Relaxed structures: Pm-3m ScAl3(100) on F-43m BP(100)

5 cells of ScAl3(100) on 8 of BP(100), with [02-1] along [001]; the film is strained by −0.8% and −0.8% in the plane and +0.7% along its normal. The learned potential PET-MAD placed the film on the substrate, for up to three pairs of terminations. DFT then relaxed up to 6 Å on each side of the interface, with the rest of the substrate held and the rest of the film rigid, and the same atoms of each slab alone.

The strained slab of Pm-3m ScAl3(100) alone (45 Al and 15 Sc atoms), relaxed in r2SCAN+rVV10:
60
Lattice="6.4021 6.4021 0 -6.4021 6.4021 0 0 0 24" pbc="T T F"
Sc -0.962 3.516 6.802
Sc 4.16 6.076 6.802
Sc 0.319 7.357 6.802
Sc -3.523 8.637 6.802
Sc 1.599 11.198 6.802
Al 0.318 0.955 6.91
Al 1.599 4.796 6.911
Al -2.242 6.076 6.911
Al 2.879 8.637 6.91
Al -0.962 9.918 6.911
Al 0.959 2.875 8.869
Al -2.882 4.156 8.869
Al 3.519 4.156 8.869
Al -0.322 5.436 8.869
Al -4.163 6.716 8.869
Al 2.239 6.716 8.869
Al -1.602 7.997 8.869
Al 4.8 7.997 8.869
Al 0.959 9.277 8.869
Al -0.322 11.838 8.869
Al 0.318 0.954 10.961
Sc -0.962 3.515 10.954
Al 1.599 4.795 10.961
Al -2.242 6.076 10.961
Sc 4.16 6.076 10.954
Sc 0.319 7.356 10.954
Sc -3.523 8.637 10.954
Al 2.879 8.637 10.961
Al -0.962 9.917 10.961
Sc 1.599 11.197 10.954
Al 0.96 2.874 13.008
Al -2.881 4.155 13.008
Al 3.518 4.155 13.009
Al -0.323 5.436 13.009
Al -4.164 6.716 13.009
Al 2.24 6.715 13.008
Al -1.601 7.996 13.008
Al 4.799 7.997 13.009
Al 0.958 9.277 13.009
Al -0.321 11.837 13.008
Sc -0.964 3.514 15.044
Sc 4.158 6.075 15.044
Sc 0.317 7.356 15.044
Sc -3.525 8.636 15.044
Sc 1.597 11.197 15.044
Al 0.318 0.955 15.106
Al 1.598 4.796 15.106
Al -2.243 6.076 15.106
Al 2.879 8.637 15.106
Al -0.963 9.917 15.106
Al 0.956 2.877 17.16
Al -2.885 4.157 17.16
Al 3.519 4.155 17.158
Al -0.323 5.435 17.158
Al -4.164 6.716 17.158
Al 2.237 6.718 17.16
Al -1.605 7.998 17.16
Al 4.799 7.996 17.158
Al 0.958 9.277 17.158
Al -0.324 11.839 17.16

The interface (45 Al, 80 B, 80 P and 15 Sc atoms), relaxed in r2SCAN+rVV10:
220
Lattice="6.4021 6.4021 0 -6.4021 6.4021 0 0 0 48" pbc="T T F"
B 3.195 3.197 7.352
B -0.006 6.398 7.352
B 6.396 6.398 7.352
B 3.195 9.599 7.352
P -0.001 1.741 7.627
P 0.002 4.653 7.629
P -3.202 4.942 7.627
P 3.2 4.942 7.627
P -3.199 7.854 7.629
P 3.203 7.854 7.629
P -0.001 8.143 7.627
P 0.002 11.055 7.629
B -1.598 1.602 8.825
B 1.6 1.599 8.823
B -4.799 4.803 8.825
B -1.601 4.8 8.823
B 1.603 4.803 8.825
B 4.801 4.8 8.823
B -1.598 8.004 8.825
B 1.6 8.001 8.823
P -1.596 3.201 9.968
P 1.599 3.201 9.967
P -4.797 6.402 9.968
P -1.602 6.402 9.967
P 1.605 6.402 9.968
P 4.8 6.402 9.967
P -1.596 9.603 9.968
P 1.599 9.603 9.967
B 0 0 11.092
B -3.201 3.201 11.092
B 0.001 3.202 11.093
B 3.201 3.201 11.092
B -3.2 6.403 11.093
B 0 6.402 11.092
B 3.202 6.403 11.093
B 0.001 9.604 11.093
P 0 1.601 12.224
P -3.201 4.802 12.224
P 0 4.802 12.224
P 3.201 4.802 12.224
P -3.201 8.003 12.224
P 0 8.003 12.224
P 3.201 8.003 12.224
P 0 11.204 12.224
B -1.601 1.601 13.355
B 1.6 1.601 13.355
B -4.802 4.802 13.355
B -1.6 4.802 13.355
B 1.601 4.802 13.355
B 4.802 4.802 13.355
B -1.601 8.003 13.355
B 1.601 8.003 13.355
P -1.601 3.201 14.487
P 1.6 3.201 14.487
P -4.802 6.402 14.487
P -1.601 6.402 14.487
P 1.6 6.402 14.487
P 4.802 6.402 14.487
P -1.601 9.603 14.487
P 1.601 9.603 14.487
B 0 0 15.619
B -3.201 3.201 15.619
B 0 3.201 15.619
B 3.201 3.201 15.619
B -3.201 6.402 15.619
B 0 6.402 15.619
B 3.201 6.402 15.619
B 0 9.603 15.619
P 0 1.601 16.751
P -3.201 4.802 16.751
P 0 4.802 16.751
P 3.201 4.802 16.751
P -3.201 8.003 16.751
P 0 8.003 16.751
P 3.201 8.003 16.751
P 0 11.204 16.751
B -1.601 1.601 17.882
B 1.601 1.601 17.882
B -4.802 4.802 17.882
B -1.6 4.802 17.882
B 1.601 4.802 17.882
B 4.802 4.802 17.882
B -1.601 8.003 17.882
B 1.601 8.003 17.882
P -1.601 3.201 19.014
P 1.6 3.201 19.014
P -4.802 6.402 19.014
P -1.601 6.402 19.014
P 1.6 6.402 19.014
P 4.802 6.402 19.014
P -1.601 9.603 19.014
P 1.601 9.603 19.014
B 0 0 20.146
B -3.201 3.201 20.146
B 0 3.201 20.146
B 3.201 3.201 20.146
B -3.201 6.402 20.146
B 0 6.402 20.146
B 3.201 6.402 20.146
B 0 9.603 20.146
P 0 1.601 21.277
P -3.201 4.802 21.277
P 0 4.802 21.277
P 3.201 4.802 21.277
P -3.201 8.003 21.277
P 0 8.003 21.277
P 3.201 8.003 21.277
P 0 11.204 21.277
B -1.601 1.601 22.409
B 1.6 1.601 22.409
B -4.802 4.802 22.409
B -1.6 4.802 22.409
B 1.601 4.802 22.409
B 4.802 4.802 22.409
B -1.601 8.003 22.409
B 1.601 8.003 22.409
P -1.603 3.209 23.541
P 1.596 3.205 23.546
P -4.802 6.392 23.547
P -1.603 6.394 23.538
P 1.599 6.391 23.543
P 4.806 6.394 23.539
P -1.606 9.615 23.537
P 1.596 9.611 23.545
B -3.201 3.209 24.674
B -0.011 3.209 24.681
B 3.201 3.202 24.673
B -3.197 6.391 24.677
B -0.009 6.389 24.673
B 3.207 6.382 24.667
B -0.015 9.625 24.671
B -0.001 12.8 24.684
P 0.007 1.604 25.797
P -3.206 4.804 25.84
P -0.019 4.796 25.847
P 3.19 4.789 25.83
P -3.194 7.995 25.785
P -0.015 8.011 25.757
P 3.211 7.988 25.761
P -0.014 11.215 25.852
B 1.596 8.03 26.823
B 1.625 1.643 26.909
B -1.597 7.971 26.909
B 4.801 7.976 26.909
B -4.802 4.827 26.99
B -1.628 4.764 27.029
B 1.589 4.82 26.981
B -1.632 11.167 27.007
P 1.514 6.494 27.99
P 1.635 9.57 28.028
P -1.561 3.102 28.113
P 1.608 3.201 28.13
P -1.579 6.415 28.102
P 4.71 6.409 28.066
P -4.792 6.498 28.089
P -1.557 9.509 28.097
B 0.072 9.364 29.007
B 0.017 3.012 29.128
B 3.039 6.732 29.1
B -3.251 6.689 29.265
Al 3.28 8.967 29.779
Al -3.093 9.156 29.861
Al 0.873 1.225 30.133
Al 0.981 7.838 30.319
Al -3.881 5.088 30.538
Al 4.804 6.503 30.453
Al -1.395 6.709 30.471
Al -0.039 4.442 30.558
Al 2.454 5.372 30.624
Al -0.138 10.57 30.635
Sc -0.74 2.162 32.381
Sc -3.375 7.347 32.381
Al 1.788 3.484 32.48
Al -2.032 4.76 32.502
Al -5.87 5.996 32.456
Al 3.1 7.286 32.489
Al -0.763 8.584 32.501
Sc 4.361 4.68 32.594
Sc 0.518 6.077 32.588
Sc 1.868 9.817 32.562
Al 1.156 1.523 34.508
Al -2.642 2.817 34.531
Al -0.12 4.083 34.544
Al -3.961 5.384 34.541
Al -1.438 6.662 34.537
Al 5.016 6.663 34.528
Al -2.698 9.186 34.536
Al 2.446 5.365 34.575
Al 1.171 7.933 34.575
Al -0.112 10.496 34.573
Sc -0.761 2.169 36.601
Al 1.802 3.45 36.604
Al -2.039 4.731 36.604
Sc 4.361 4.73 36.601
Al -5.881 6.011 36.604
Sc 0.52 6.011 36.601
Sc -3.321 7.291 36.601
Al 3.082 7.292 36.604
Al -0.759 8.572 36.604
Sc 1.8 9.852 36.601
Al 1.163 1.534 38.679
Al -2.678 2.814 38.679
Al -0.119 4.093 38.679
Al -3.961 5.373 38.679
Al 2.444 5.375 38.679
Al -1.398 6.656 38.679
Al 5.003 6.654 38.679
Al 1.161 7.934 38.679
Al -2.68 9.214 38.679
Al -0.117 10.497 38.679
Sc -0.761 2.171 40.697
Al 1.802 3.454 40.719
Al -2.039 4.734 40.719
Sc 4.36 4.732 40.697
Al -5.881 6.015 40.719
Sc 0.519 6.012 40.697
Sc -3.322 7.293 40.697
Al 3.082 7.295 40.719
Al -0.759 8.575 40.719
Sc 1.799 9.853 40.697

The strained slab of Pm-3m ScAl3(100) alone (45 Al and 15 Sc atoms), relaxed in r2SCAN+rVV10:
60
Lattice="6.4021 6.4021 0 -6.4021 6.4021 0 0 0 24" pbc="T T F"
Al 1.127 1.513 6.823
Al -2.715 2.793 6.823
Al -0.154 4.073 6.823
Al -3.995 5.354 6.823
Al 2.407 5.354 6.823
Al -1.434 6.635 6.823
Al 4.968 6.634 6.823
Al 1.127 7.915 6.823
Al -2.715 9.195 6.823
Al -0.154 10.476 6.823
Al 1.767 3.433 8.889
Al -2.075 4.714 8.889
Al -5.916 5.994 8.889
Al 3.047 7.274 8.889
Al -0.794 8.555 8.889
Sc -0.794 2.153 8.969
Sc 4.328 4.714 8.969
Sc 0.486 5.994 8.969
Sc -3.355 7.274 8.969
Sc 1.767 9.835 8.969
Al 1.127 1.512 10.992
Al -2.714 2.793 10.992
Al -0.153 4.073 10.992
Al -3.995 5.354 10.992
Al 2.407 5.354 10.992
Al -1.434 6.634 10.992
Al 4.968 6.634 10.992
Al 1.127 7.914 10.992
Al -2.714 9.195 10.992
Al -0.153 10.475 10.992
Sc -0.794 2.152 13.041
Al 1.769 3.433 13.043
Al -2.072 4.714 13.043
Sc 4.328 4.713 13.041
Al -5.914 5.994 13.043
Sc 0.487 5.994 13.041
Sc -3.354 7.274 13.041
Al 3.049 7.275 13.043
Al -0.792 8.555 13.043
Sc 1.767 9.835 13.041
Al 1.13 1.517 15.119
Al -2.711 2.797 15.119
Al -0.152 4.076 15.119
Al -3.994 5.356 15.119
Al 2.411 5.358 15.119
Al -1.431 6.639 15.119
Al 4.969 6.637 15.119
Al 1.128 7.917 15.119
Al -2.713 9.197 15.119
Al -0.15 10.48 15.119
Sc -0.794 2.154 17.136
Sc 4.327 4.715 17.136
Sc 0.486 5.995 17.136
Sc -3.355 7.276 17.136
Sc 1.766 9.836 17.136
Al 1.769 3.437 17.159
Al -2.072 4.717 17.159
Al -5.914 5.998 17.159
Al 3.049 7.278 17.159
Al -0.792 8.558 17.159

The interface (45 Al, 80 B, 80 P and 15 Sc atoms), relaxed in r2SCAN+rVV10:
220
Lattice="6.4021 6.4021 0 -6.4021 6.4021 0 0 0 48" pbc="T T F"
P 0.001 4.794 6.691
P -3.2 7.995 6.691
P 3.202 7.995 6.691
P 0.001 11.196 6.691
B -1.128 4.801 8.161
B 1.129 4.803 8.164
B -4.329 8.002 8.161
B -2.072 8.004 8.164
B 2.073 8.002 8.161
B 4.33 8.004 8.164
B -1.128 11.203 8.161
B 1.129 11.205 8.164
P -1.6 3.201 9.14
P 1.602 3.201 9.139
P -4.801 6.402 9.14
P -1.599 6.402 9.139
P 1.602 6.402 9.14
P 4.803 6.402 9.139
P -1.599 9.603 9.14
P 1.602 9.603 9.139
B 0.001 0.044 10.294
B -3.2 3.245 10.294
B 0.001 3.156 10.296
B 3.202 3.245 10.294
B -3.2 6.357 10.296
B 0.001 6.446 10.294
B 3.202 6.357 10.296
B 0.001 9.558 10.296
P 0 1.599 11.445
P -3.201 4.801 11.445
P 0.001 4.801 11.407
P 3.201 4.801 11.445
P -3.2 8.002 11.407
P 0 8.002 11.445
P 3.202 8.002 11.407
P 0.001 11.203 11.407
B -1.601 1.601 12.558
B 1.6 1.601 12.558
B -4.802 4.802 12.558
B -1.6 4.802 12.558
B 1.601 4.802 12.558
B 4.802 4.802 12.558
B -1.601 8.003 12.558
B 1.601 8.003 12.558
P -1.601 3.201 13.689
P 1.6 3.201 13.689
P -4.802 6.402 13.689
P -1.601 6.402 13.689
P 1.6 6.402 13.689
P 4.802 6.402 13.689
P -1.601 9.603 13.689
P 1.601 9.603 13.689
B 0 0 14.821
B -3.201 3.201 14.821
B 0 3.201 14.821
B 3.201 3.201 14.821
B -3.201 6.402 14.821
B 0 6.402 14.821
B 3.201 6.402 14.821
B 0 9.603 14.821
P 0 1.601 15.953
P -3.201 4.802 15.953
P 0 4.802 15.953
P 3.201 4.802 15.953
P -3.201 8.003 15.953
P 0 8.003 15.953
P 3.201 8.003 15.953
P 0 11.204 15.953
B -1.601 1.601 17.084
B 1.601 1.601 17.084
B -4.802 4.802 17.084
B -1.6 4.802 17.084
B 1.601 4.802 17.084
B 4.802 4.802 17.084
B -1.601 8.003 17.084
B 1.601 8.003 17.084
P -1.601 3.201 18.216
P 1.6 3.201 18.216
P -4.802 6.402 18.216
P -1.601 6.402 18.216
P 1.6 6.402 18.216
P 4.802 6.402 18.216
P -1.601 9.603 18.216
P 1.601 9.603 18.216
B 0 0 19.348
B -3.201 3.201 19.348
B 0 3.201 19.348
B 3.201 3.201 19.348
B -3.201 6.402 19.348
B 0 6.402 19.348
B 3.201 6.402 19.348
B 0 9.603 19.348
P 0 1.601 20.48
P -3.201 4.802 20.48
P 0 4.802 20.48
P 3.201 4.802 20.48
P -3.201 8.003 20.48
P 0 8.003 20.48
P 3.201 8.003 20.48
P 0 11.204 20.48
B -1.601 1.601 21.611
B 1.6 1.601 21.611
B -4.802 4.802 21.611
B -1.6 4.802 21.611
B 1.601 4.802 21.611
B 4.802 4.802 21.611
B -1.601 8.003 21.611
B 1.601 8.003 21.611
P -1.601 3.201 22.743
P 1.6 3.201 22.743
P -4.802 6.402 22.743
P -1.601 6.402 22.743
P 1.6 6.402 22.743
P 4.802 6.402 22.743
P -1.601 9.603 22.743
P 1.601 9.603 22.743
B -0.002 0.015 23.865
B -3.192 3.196 23.871
B -0.001 3.186 23.876
B -3.193 6.401 23.876
B -0.006 6.421 23.873
B 3.199 6.41 23.874
B -3.202 9.598 23.877
B -0.003 9.581 23.871
P 0.004 11.204 24.939
P -3.181 4.793 24.991
P -0.015 4.809 24.956
P 3.192 4.806 24.988
P -3.19 7.995 25.032
P 3.208 8.007 25.03
P 0 1.592 25.062
P -0.004 7.999 25.075
B -1.567 11.204 26.05
B 1.584 11.194 26.034
B -1.56 4.795 26.112
B 1.542 4.827 26.066
B -4.766 7.977 26.184
B -1.634 7.988 26.234
B 1.638 8.021 26.196
B 4.776 8 26.213
P 1.582 3.261 27.229
P -1.62 3.252 27.331
P -4.737 6.282 27.267
P 4.804 6.315 27.281
P 1.626 6.374 27.294
P -1.621 9.692 27.276
P 1.606 9.697 27.27
P -1.61 6.312 27.358
B 3.164 3.896 28.201
B -3.233 3.866 28.323
B 3.219 5.74 28.268
B -0.007 9.717 28.35
B 0.053 12.713 28.285
B -0.003 3.149 28.402
B -3.205 5.699 28.352
B 0.021 6.442 28.396
P 0.203 1.462 29.347
P -0.028 8.105 29.421
Al 0.636 4.789 29.69
P 2.829 3.574 30.061
Al -0.01 11.113 30.106
P 3.104 9.623 30.228
Al -3.303 5.721 30.564
Al 3.347 5.842 30.559
Al 1.691 7.86 31.007
Al -1.705 8.859 31.046
Al -1.122 3.389 31.056
Al -4.583 8.114 31.14
Al -0.783 6.305 31.187
Al 5.629 7.03 31.273
Al -5.135 6.046 32.917
Sc 2.616 9.917 32.943
Sc -1.265 11.125 32.951
Sc 1.342 5.971 33.12
Sc -2.571 7.225 33.2
Al 3.836 7.309 33.222
Al 0.041 8.524 33.157
Al 2.582 3.378 33.312
Sc 0.001 2.199 33.377
Al -1.24 4.723 33.41
Al 0.658 10.484 35.102
Al -3.209 5.336 35.211
Al 3.247 5.369 35.183
Al 5.777 6.587 35.206
Al -0.582 6.666 35.222
Al 1.934 7.934 35.183
Al -1.873 9.196 35.194
Al -1.944 2.798 35.258
Al 0.688 4.106 35.265
Al -4.448 7.885 35.252
Sc 0.025 2.15 37.278
Al 2.587 3.431 37.28
Al -1.254 4.712 37.28
Al -5.095 5.992 37.28
Sc 1.305 5.992 37.278
Sc -2.536 7.272 37.278
Al 3.868 7.273 37.28
Al 0.027 8.553 37.28
Sc 2.586 9.833 37.278
Sc -1.255 11.113 37.278
Al -1.892 2.795 39.356
Al 0.666 4.074 39.356
Al -3.175 5.354 39.356
Al 3.229 5.356 39.356
Al -0.612 6.637 39.356
Al 5.788 6.635 39.356
Al -4.453 7.917 39.356
Al 1.947 7.915 39.356
Al -1.894 9.195 39.356
Al 0.668 10.478 39.356
Sc 0.024 2.152 41.373
Al 2.587 3.435 41.396
Al -1.254 4.715 41.396
Al -5.095 5.996 41.396
Sc 1.305 5.993 41.373
Sc -2.537 7.274 41.373
Al 3.868 7.276 41.396
Al 0.027 8.556 41.396
Sc 2.585 9.834 41.373
Sc -1.256 11.115 41.373
